Relaxed surfaces of BeGeAs2 (I-42d)

Miller indices refer to the conventional cell with roughly a = 5.4 Å, c = 10.9 Å. A slab's termination, or an adsorbate's site, needn't be the most stable one. Unless it was free, the lattice is the bulk crystal's, which may come from another functional.

A (110) slab with CO added as an adsorbate (As12Be6CGe6O), relaxed in r2SCAN with the first 12 atoms held:
26
Lattice="6.6337 0 0 -2.2379 6.2448 0 0 0 23.6624" pbc="T T F"
As 0.008 2.434 5.622
As 2.066 5.423 5.589
Ge 6.344 0.108 6.205
Be 1.99 3.315 6.257
As 3.305 2.197 7.622
Be 1.207 6.187 7.617
Ge -1.067 3.091 7.705
As -0.953 5.516 7.805
As 2.314 5.5 9.482
Be -2.174 6.216 9.631
As -0.02 2.219 9.74
Ge 2.263 3.067 9.656
As -1.131 5.339 11.417
Be -1.056 3.094 11.535
Ge 1.149 6.193 11.506
As 3.433 2.377 11.678
As 0.158 2.387 13.374
Ge -2.183 6.205 13.443
Be 2.322 3.072 13.525
As 2.184 5.322 13.52
Ge 5.205 3.204 14.981
Be 3.247 0.035 15.168
As -1.161 5.535 15.543
As 3.153 2.294 15.559
C 1.703 5.793 16.676
O 2.054 5.572 17.728

A (110) slab with CO added as an adsorbate (As12Be6CGe6O), relaxed in r2SCAN with the first 12 atoms held:
26
Lattice="6.6337 0 0 -2.2379 6.2448 0 0 0 23.6624" pbc="T T F"
As 0.008 2.434 5.622
As 2.066 5.423 5.589
Ge 6.344 0.108 6.205
Be 1.99 3.315 6.257
As 3.305 2.197 7.622
Be 1.207 6.187 7.617
Ge -1.067 3.091 7.705
As -0.953 5.516 7.805
As 2.314 5.5 9.482
Be -2.174 6.216 9.631
As -0.02 2.219 9.74
Ge 2.263 3.067 9.656
As -1.132 5.345 11.429
Be -1.059 3.087 11.528
Ge 1.151 6.193 11.512
As 3.427 2.38 11.69
As 0.153 2.401 13.313
Ge -2.179 6.224 13.457
Be 2.305 3.045 13.564
As 2.195 5.32 13.552
Be 3.139 0.226 14.913
Ge 5.314 3.214 15.055
As -1.088 5.614 15.546
As 3.162 2.321 15.564
C -0.355 2.629 16.845
O -0.122 2.432 17.931
